Relaxed structures from a DFT study of an adlayer of RhCp on Rh(211)

They can include metastable forms and reference structures, such as a clean host or a free molecule. Learned potentials proposed many of the starting structures, and made any amorphous part.

A slab (C40H40Rh128), relaxed in rev-vdW-DF2 with the first 60 atoms held:
208
Lattice="13.4753 0 0 -2.6951 13.2031 0 0 0 27.5" pbc="T T F"
Rh 6.738 0 6
Rh -0.27 1.32 6
Rh 6.199 2.641 6
Rh -0.808 3.961 6
Rh 5.66 5.281 6
Rh -1.347 6.601 6
Rh 5.121 7.922 6
Rh -1.887 9.242 6
Rh 4.582 10.562 6
Rh -2.426 11.883 6
Rh 2.156 0.44 6.778
Rh 8.624 1.76 6.778
Rh 1.617 3.081 6.778
Rh 8.085 4.401 6.778
Rh 1.078 5.721 6.778
Rh 7.546 7.042 6.778
Rh 0.539 8.362 6.778
Rh 7.007 9.682 6.778
Rh 0 11.002 6.778
Rh 6.468 12.323 6.778
Rh 11.05 0.88 7.556
Rh 4.043 2.2 7.556
Rh 10.511 3.521 7.556
Rh 3.504 4.841 7.556
Rh 9.972 6.161 7.556
Rh 2.965 7.482 7.556
Rh 9.433 8.802 7.556
Rh 2.426 10.122 7.556
Rh 8.894 11.443 7.556
Rh 1.887 12.763 7.556
Rh 0 0 8.334
Rh 6.468 1.32 8.334
Rh -0.539 2.641 8.334
Rh 5.929 3.961 8.334
Rh -1.078 5.281 8.334
Rh 5.39 6.601 8.334
Rh -1.617 7.922 8.334
Rh 4.851 9.242 8.334
Rh -2.156 10.562 8.334
Rh 4.312 11.883 8.334
Rh 8.894 0.44 9.112
Rh 1.887 1.76 9.112
Rh 8.355 3.081 9.112
Rh 1.347 4.401 9.112
Rh 7.816 5.721 9.112
Rh 0.808 7.042 9.112
Rh 7.277 8.362 9.112
Rh 0.27 9.682 9.112
Rh 6.738 11.002 9.112
Rh -0.269 12.323 9.112
Rh 4.312 0.88 9.89
Rh 10.78 2.2 9.89
Rh 3.773 3.521 9.89
Rh 10.241 4.841 9.89
Rh 3.234 6.161 9.89
Rh 9.702 7.482 9.89
Rh 2.695 8.802 9.89
Rh 9.163 10.122 9.89
Rh 2.156 11.443 9.89
Rh 8.624 12.763 9.89
Rh 13.185 1.301 10.632
Rh 12.649 3.963 10.635
Rh 5.645 5.277 10.641
Rh 12.109 6.602 10.641
Rh 5.098 7.908 10.636
Rh 4.565 10.565 10.643
Rh 11.038 11.879 10.637
Rh 6.714 0.001 10.66
Rh 6.182 2.643 10.66
Rh 11.578 9.247 10.652
Rh 2.139 0.443 11.425
Rh 8.59 1.759 11.428
Rh 1.588 3.071 11.422
Rh 8.056 4.393 11.419
Rh 1.059 5.72 11.415
Rh 7.526 7.039 11.409
Rh 0.517 8.364 11.419
Rh 6.981 9.677 11.413
Rh -0.015 11.007 11.419
Rh 6.443 12.32 11.415
Rh 11.048 0.893 12.184
Rh 4.03 2.197 12.199
Rh 10.486 3.517 12.203
Rh 3.477 4.854 12.198
Rh 9.979 6.163 12.189
Rh 2.966 7.498 12.19
Rh 9.435 8.786 12.188
Rh 2.413 10.12 12.221
Rh 8.874 11.443 12.203
Rh 1.895 12.767 12.212
Rh 12.922 2.649 12.982
Rh -1.075 5.302 12.969
Rh 5.392 6.58 12.973
Rh 4.835 9.252 12.989
Rh 11.303 10.575 13.032
Rh 4.311 11.894 12.992
Rh -2.689 13.182 12.98
Rh 6.471 1.33 13.094
Rh 5.902 3.973 13.051
Rh -1.573 7.937 13.059
Rh 8.892 0.443 13.689
Rh 7.809 5.733 13.692
Rh 0.822 7.055 13.692
Rh 7.278 8.331 13.74
Rh 0.295 9.7 13.741
Rh -0.272 12.337 13.713
Rh 1.845 1.752 13.81
Rh 8.361 3.093 13.753
Rh 1.309 4.394 13.754
Rh 6.729 11.018 13.79
Rh 3.693 3.507 14.449
Rh 9.703 7.502 14.445
Rh 9.101 10.085 14.444
Rh 4.249 0.921 14.496
Rh 10.786 2.196 14.536
Rh 10.232 4.886 14.504
Rh 3.215 6.126 14.5
Rh 2.153 11.472 14.532
Rh 8.609 12.728 14.513
Rh 2.712 8.79 14.567
Rh 12.64 3.968 15.22
Rh 13.174 1.3 15.255
Rh 5.135 7.891 15.261
Rh 11.496 9.324 15.325
Rh 4.61 10.569 15.291
Rh 6.013 2.756 15.423
H -0.729 6.568 15.732
H 4.46 13.183 15.811
H 8.952 3.635 15.944
Rh 6.985 9.522 15.963
H 6.936 5.42 16.229
C 12.175 5.792 16.243
H 0.782 10.168 16.155
H -1.258 11.934 16.186
C 10.699 5.899 16.341
H 10.265 6.939 16.314
H 6.547 13.024 16.346
C 10.269 0.178 16.371
C 7.961 3.417 16.354
H 1.224 6.397 16.421
C 2.253 6.749 16.413
C 4.009 12.351 16.351
H 4.659 0.014 16.464
C -0.217 9.971 16.536
C 2.548 12.268 16.507
C 10.664 1.576 16.596
C 6.941 4.394 16.601
C 3.389 5.906 16.63
C 2.642 8.15 16.641
C -1.276 10.934 16.618
C 8.693 12.528 16.638
Rh 3.532 2.213 16.658
H 3.341 4.832 16.8
H 8.587 11.47 16.864
C 7.58 2.204 17.011
C 4.505 6.751 17.032
C 12.506 0.168 17.054
H 8.144 1.285 17.052
C 12.049 1.52 17.086
H 9.994 2.304 17.052
H 0.757 2.544 17.078
C 4.045 8.098 17.1
C -0.676 8.759 17.141
H 1.96 8.861 17.109
C -0.843 4.922 17.281
H -0.101 7.85 17.271
C 11.105 10.313 17.293
H 1.83 0.039 17.442
C 5.954 3.784 17.426
H 9.011 9.167 17.351
C 4.613 11.54 17.359
C 10.342 5.132 17.535
H 5.398 6.396 17.534
H 0.181 4.851 17.65
C 11.476 8.968 17.605
H 10.179 10.79 17.582
H 10.654 12.997 17.628
C 1.632 2.285 17.668
H 12.449 2.284 17.743
C 6.358 2.425 17.678
H 7.839 6.813 17.676
H 4.508 8.857 17.725
C 2.334 11.445 17.696
H 5.653 11.565 17.676
C 2.206 0.97 17.841
C 8.012 9.054 17.775
H 5.098 4.287 17.857
H 9.337 5.048 17.943
C 11.471 4.557 18.07
H 10.865 8.242 18.138
H 1.361 11.216 18.128
C 7.53 7.737 18.157
C 3.545 11.027 18.192
H 5.869 1.695 18.312
C 2.438 3.212 18.394
H 2.264 4.28 18.495
C 3.369 1.103 18.647
C 7.418 9.991 18.716
H 7.627 11.058 18.777
H 4.036 0.299 18.947
C 3.517 2.488 18.962
H 11.492 3.926 18.959
H 3.692 10.405 19.075
C 6.679 7.88 19.239
H 4.323 2.917 19.554
C 6.6 9.273 19.576
H 6.149 7.08 19.755
H 6.008 9.692 20.39

A slab (C45H45Rh129), relaxed in rev-vdW-DF2 with the first 60 atoms held:
219
Lattice="13.4753 0 0 -2.6951 13.2031 0 0 0 27.5" pbc="T T F"
Rh 6.738 0 6
Rh -0.27 1.32 6
Rh 6.199 2.641 6
Rh -0.808 3.961 6
Rh 5.66 5.281 6
Rh -1.347 6.601 6
Rh 5.121 7.922 6
Rh -1.887 9.242 6
Rh 4.582 10.562 6
Rh -2.426 11.883 6
Rh 2.156 0.44 6.778
Rh 8.624 1.76 6.778
Rh 1.617 3.081 6.778
Rh 8.085 4.401 6.778
Rh 1.078 5.721 6.778
Rh 7.546 7.042 6.778
Rh 0.539 8.362 6.778
Rh 7.007 9.682 6.778
Rh 0 11.002 6.778
Rh 6.468 12.323 6.778
Rh 11.05 0.88 7.556
Rh 4.043 2.2 7.556
Rh 10.511 3.521 7.556
Rh 3.504 4.841 7.556
Rh 9.972 6.161 7.556
Rh 2.965 7.482 7.556
Rh 9.433 8.802 7.556
Rh 2.426 10.122 7.556
Rh 8.894 11.443 7.556
Rh 1.887 12.763 7.556
Rh 0 0 8.334
Rh 6.468 1.32 8.334
Rh -0.539 2.641 8.334
Rh 5.929 3.961 8.334
Rh -1.078 5.281 8.334
Rh 5.39 6.601 8.334
Rh -1.617 7.922 8.334
Rh 4.851 9.242 8.334
Rh -2.156 10.562 8.334
Rh 4.312 11.883 8.334
Rh 8.894 0.44 9.112
Rh 1.887 1.76 9.112
Rh 8.355 3.081 9.112
Rh 1.347 4.401 9.112
Rh 7.816 5.721 9.112
Rh 0.808 7.042 9.112
Rh 7.277 8.362 9.112
Rh 0.27 9.682 9.112
Rh 6.738 11.002 9.112
Rh -0.269 12.323 9.112
Rh 4.312 0.88 9.89
Rh 10.78 2.2 9.89
Rh 3.773 3.521 9.89
Rh 10.241 4.841 9.89
Rh 3.234 6.161 9.89
Rh 9.702 7.482 9.89
Rh 2.695 8.802 9.89
Rh 9.163 10.122 9.89
Rh 2.156 11.443 9.89
Rh 8.624 12.763 9.89
Rh 6.721 0.004 10.623
Rh 13.193 1.319 10.649
Rh 6.185 2.651 10.635
Rh 12.655 3.96 10.644
Rh 5.655 5.272 10.627
Rh 5.102 7.908 10.636
Rh 12.12 6.599 10.656
Rh 11.582 9.242 10.654
Rh 4.562 10.573 10.65
Rh 11.026 11.877 10.658
Rh 2.143 0.429 11.395
Rh 8.602 1.766 11.425
Rh 1.585 3.074 11.433
Rh 8.074 4.39 11.434
Rh 1.06 5.715 11.425
Rh 7.52 7.029 11.426
Rh 0.511 8.367 11.438
Rh 6.982 9.665 11.395
Rh -0.031 10.99 11.43
Rh 6.45 12.329 11.414
Rh 11.034 0.883 12.214
Rh 4.022 2.202 12.184
Rh 10.502 3.503 12.218
Rh 3.49 4.837 12.191
Rh 9.971 6.149 12.191
Rh 2.953 7.489 12.194
Rh 9.421 8.801 12.183
Rh 2.405 10.12 12.177
Rh 8.885 11.439 12.194
Rh 1.89 12.759 12.188
Rh 4.849 9.248 12.93
Rh 6.49 1.341 13.005
Rh 12.916 2.656 13.035
Rh 5.889 3.982 12.972
Rh -1.069 5.292 12.979
Rh 5.387 6.591 13.021
Rh 11.85 7.928 13.042
Rh 11.28 10.575 13.041
Rh 4.32 11.911 12.988
Rh -2.686 13.199 12.983
Rh 8.874 0.439 13.745
Rh 0.822 7.057 13.715
Rh 6.735 10.983 13.662
Rh -0.281 12.36 13.668
Rh 1.865 1.749 13.78
Rh 1.351 4.418 13.788
Rh 7.759 5.693 13.759
Rh 7.241 8.348 13.769
Rh 8.39 3.108 13.933
Rh 0.234 9.729 13.904
Rh 9.645 7.487 14.429
Rh 2.214 11.495 14.445
Rh 4.285 0.889 14.46
Rh 3.701 3.538 14.476
Rh 10.356 4.87 14.483
Rh 3.219 6.16 14.479
Rh 2.685 8.801 14.538
Rh 9.068 10.03 14.511
Rh 8.6 12.669 14.499
Rh 10.798 2.128 14.589
Rh 6.107 2.63 15.232
Rh 5.112 8.005 15.212
Rh 6.724 0.113 15.334
Rh 13.193 1.238 15.297
H 5.4 10.759 15.311
Rh 11.359 9.287 15.42
Rh -0.566 3.899 15.469
H -0.636 6.947 15.485
C 7.335 5.146 15.76
C 8.302 4.028 15.915
C 4.849 9.997 15.885
H -1.501 12.075 15.854
C 3.374 10.116 16.047
C 0.088 10.443 15.953
C -0.841 6.066 16.098
H 7.63 6.162 16.077
H 0.992 11.097 16.066
H 3.052 11.224 16.083
Rh 1.844 2.527 16.241
H 9.34 4.264 16.206
C -1.198 11.097 16.241
C 6.082 4.632 16.348
C 11.287 5.58 16.346
H 5.177 5.242 16.414
H 10.445 6.308 16.399
H 6.597 12.664 16.381
C 7.612 13.056 16.37
C 10.614 1.282 16.567
C 8.791 12.283 16.628
C 7.641 3.009 16.735
H 0.789 8.422 16.687
C 0.016 9.191 16.706
Rh 3.186 7.435 16.835
Rh 9.199 8.35 16.771
H 8.793 11.211 16.847
H 4.455 1.268 16.866
C 0.088 5.384 16.924
C 12.543 -0.001 17.043
H 9.869 1.951 17.001
H 1.148 5.605 16.972
C 5.404 9.283 16.97
C 11.992 1.315 17.082
H 8.11 2.142 17.184
C 6.373 3.492 17.164
H 6.459 9.333 17.203
H 4.766 11.825 17.192
C 3.542 1.648 17.32
C 11.469 4.496 17.294
C 3.092 9.452 17.347
C -1.883 10.377 17.261
H -0.478 13.045 17.378
C -1.127 9.175 17.51
C 4.292 12.757 17.527
C 2.365 0.892 17.611
H 10.724 12.882 17.601
H 12.34 2.1 17.738
H 10.673 3.888 17.724
C -0.652 4.416 17.678
H 2.098 12.168 17.712
H 4.057 3.78 17.809
H 10.719 10.716 17.801
C 3.353 2.965 17.851
H 2.814 5.24 17.872
C 4.318 8.918 17.882
H 5.805 3.053 17.98
H 8.704 5.643 17.954
H 6.615 7.329 17.961
H 2.222 9.699 17.955
C 2.95 12.713 18.116
C 8.74 6.695 18.225
C 7.634 7.592 18.233
H -1.359 8.402 18.233
C 1.472 1.74 18.341
H 8.851 0.486 18.421
H -0.258 3.766 18.449
C 7.773 0.349 18.468
C 2.097 3.007 18.505
C 3.05 6.093 18.505
C 9.889 7.404 18.675
C 8.097 8.858 18.727
H 0.515 1.445 18.76
H 1.001 7.023 18.823
H 10.876 6.969 18.807
H 4.469 8.64 18.925
H 7.497 9.75 18.894
C 9.482 8.741 18.999
H 1.708 3.861 19.053
C 2.034 6.909 19.148
C 5.621 0.297 19.245
H 5.14 5.582 19.203
C 4.202 6.106 19.387
H 10.117 9.517 19.416
C 6.951 0.806 19.472
H 4.75 0.5 19.868
H 7.253 1.423 20.319
C 2.578 7.416 20.327
C 3.908 6.91 20.477
H 2.075 8.085 21.024
H 4.583 7.146 21.298

A slab (C45H45Rh129), relaxed in rev-vdW-DF2 with the first 60 atoms held:
219
Lattice="13.4753 0 0 -2.6951 13.2031 0 0 0 27.5" pbc="T T F"
Rh 6.738 0 6
Rh -0.27 1.32 6
Rh 6.199 2.641 6
Rh -0.808 3.961 6
Rh 5.66 5.281 6
Rh -1.347 6.601 6
Rh 5.121 7.922 6
Rh -1.887 9.242 6
Rh 4.582 10.562 6
Rh -2.426 11.883 6
Rh 2.156 0.44 6.778
Rh 8.624 1.76 6.778
Rh 1.617 3.081 6.778
Rh 8.085 4.401 6.778
Rh 1.078 5.721 6.778
Rh 7.546 7.042 6.778
Rh 0.539 8.362 6.778
Rh 7.007 9.682 6.778
Rh 0 11.002 6.778
Rh 6.468 12.323 6.778
Rh 11.05 0.88 7.556
Rh 4.043 2.2 7.556
Rh 10.511 3.521 7.556
Rh 3.504 4.841 7.556
Rh 9.972 6.161 7.556
Rh 2.965 7.482 7.556
Rh 9.433 8.802 7.556
Rh 2.426 10.122 7.556
Rh 8.894 11.443 7.556
Rh 1.887 12.763 7.556
Rh 0 0 8.334
Rh 6.468 1.32 8.334
Rh -0.539 2.641 8.334
Rh 5.929 3.961 8.334
Rh -1.078 5.281 8.334
Rh 5.39 6.601 8.334
Rh -1.617 7.922 8.334
Rh 4.851 9.242 8.334
Rh -2.156 10.562 8.334
Rh 4.312 11.883 8.334
Rh 8.894 0.44 9.112
Rh 1.887 1.76 9.112
Rh 8.355 3.081 9.112
Rh 1.347 4.401 9.112
Rh 7.816 5.721 9.112
Rh 0.808 7.042 9.112
Rh 7.277 8.362 9.112
Rh 0.27 9.682 9.112
Rh 6.738 11.002 9.112
Rh -0.269 12.323 9.112
Rh 4.312 0.88 9.89
Rh 10.78 2.2 9.89
Rh 3.773 3.521 9.89
Rh 10.241 4.841 9.89
Rh 3.234 6.161 9.89
Rh 9.702 7.482 9.89
Rh 2.695 8.802 9.89
Rh 9.163 10.122 9.89
Rh 2.156 11.443 9.89
Rh 8.624 12.763 9.89
Rh 6.72 0.002 10.633
Rh 13.191 1.318 10.647
Rh 6.187 2.645 10.641
Rh 5.649 5.27 10.63
Rh 12.117 6.605 10.648
Rh 5.102 7.913 10.632
Rh 12.648 3.96 10.655
Rh 11.582 9.24 10.658
Rh 4.561 10.575 10.656
Rh 11.028 11.878 10.668
Rh 2.151 0.434 11.389
Rh 8.601 1.761 11.428
Rh 1.59 3.076 11.419
Rh 8.063 4.385 11.423
Rh 1.051 5.719 11.412
Rh 7.517 7.034 11.416
Rh 0.513 8.365 11.436
Rh 6.986 9.67 11.399
Rh -0.028 10.992 11.427
Rh 6.45 12.329 11.421
Rh 11.038 0.867 12.216
Rh 4.038 2.204 12.187
Rh 10.484 3.488 12.215
Rh 3.481 4.826 12.198
Rh 9.97 6.149 12.17
Rh 2.951 7.488 12.188
Rh 9.428 8.795 12.184
Rh 2.41 10.117 12.187
Rh 8.9 11.435 12.199
Rh 1.887 12.759 12.197
Rh 4.856 9.25 12.937
Rh 0.036 0.012 13
Rh 6.486 1.342 13.035
Rh 12.917 2.654 12.995
Rh 5.887 3.975 12.983
Rh 12.385 5.292 13.01
Rh 5.384 6.597 12.995
Rh 11.284 10.569 13.047
Rh 4.325 11.909 13.006
Rh 11.851 7.914 13.056
Rh 1.877 1.758 13.736
Rh 1.324 4.417 13.726
Rh 7.77 5.699 13.723
Rh 0.808 7.056 13.71
Rh 6.764 10.991 13.674
Rh -0.282 12.344 13.667
Rh 8.867 0.426 13.751
Rh 7.253 8.351 13.769
Rh 8.344 3.115 13.949
Rh 0.243 9.712 13.88
Rh 10.25 4.865 14.416
Rh 9.66 7.458 14.444
Rh 2.206 11.482 14.439
Rh 4.273 0.888 14.492
Rh 3.656 3.516 14.524
Rh 3.235 6.135 14.451
Rh 9.086 10.026 14.521
Rh 8.683 12.678 14.495
Rh 10.789 2.169 14.618
Rh 2.686 8.775 14.556
Rh 5.127 7.992 15.196
Rh -0.223 1.367 15.258
Rh 6.094 2.632 15.278
H 5.328 10.735 15.333
Rh 6.656 0.09 15.369
Rh -0.806 4.078 15.412
Rh 11.377 9.264 15.428
C 7.333 5.195 15.702
C 4.824 9.961 15.93
C 0.075 10.371 15.936
H -1.472 12.046 15.876
C 8.255 4.054 15.956
H 7.644 6.201 16.041
H 0.932 6.423 15.99
H 1.003 10.999 16
C 3.356 10.018 16.127
H 9.309 4.28 16.233
C 6.036 4.738 16.228
H 5.141 5.362 16.198
H 11.704 6.794 16.168
C -1.191 11.056 16.245
H 2.971 11.09 16.165
C 9.814 0.835 16.27
H 8.743 1.029 16.275
Rh 2.408 1.802 16.254
C 7.655 12.681 16.333
C 0.202 5.749 16.452
H 7.04 11.791 16.469
C -1.207 5.95 16.562
C 10.81 1.749 16.735
H 0.788 8.374 16.708
C 0.016 9.14 16.721
C 9.032 12.787 16.712
C 7.532 3.128 16.846
Rh 3.258 7.285 16.827
Rh 9.233 8.322 16.761
C 12.055 0.984 16.98
C 5.431 9.228 16.972
H 9.628 11.943 17.044
C 6.241 3.665 17.142
C 0.534 4.533 17.127
H 4.955 11.953 17.074
H 1.529 4.113 17.209
H 6.491 9.295 17.179
H 0.66 12.438 17.156
H 10.56 2.658 17.275
C 11.739 4.869 17.335
C -1.861 10.351 17.284
H 7.983 2.335 17.432
C 3.12 9.279 17.397
C -1.107 9.153 17.549
C 3.042 0.189 17.552
H 4.972 1.323 17.574
H 10.702 4.752 17.636
H 3.314 4.951 17.626
C 4.359 12.711 17.604
C -0.667 4.007 17.69
H 12.701 1.23 17.825
C 3.911 1.308 17.791
H 10.755 10.695 17.845
H 5.579 3.341 17.94
H 8.736 5.612 17.904
H 6.654 7.289 17.917
C 4.379 8.78 17.887
C 1.732 0.535 17.992
H 2.253 9.458 18.033
H 2.404 11.611 17.982
H -1.828 13.084 17.998
C 8.778 6.66 18.185
C 7.668 7.554 18.198
H 12.706 3.119 18.301
C 3.406 5.769 18.349
H -1.334 8.4 18.293
C 3.172 12.284 18.344
H 8.78 0.748 18.422
C 3.131 2.342 18.375
C 1.792 1.875 18.483
C 7.771 0.364 18.553
H 3.484 3.31 18.718
H 1.248 6.421 18.658
C 9.919 7.37 18.652
C 8.119 8.815 18.716
H 10.908 6.944 18.793
H 0.976 2.434 18.928
H 4.562 8.459 18.913
H 7.513 9.701 18.89
C 2.286 6.444 18.982
C 9.502 8.7 18.994
H 5.519 5.484 19.096
C 4.52 5.879 19.269
H 10.13 9.473 19.427
C 3.14 12.906 19.569
C 7.028 0.499 19.702
C 2.736 6.963 20.202
H 2.345 12.82 20.31
C 4.103 6.6 20.38
H 7.311 1.076 20.583
H 2.139 7.544 20.903
H 4.725 6.878 21.23
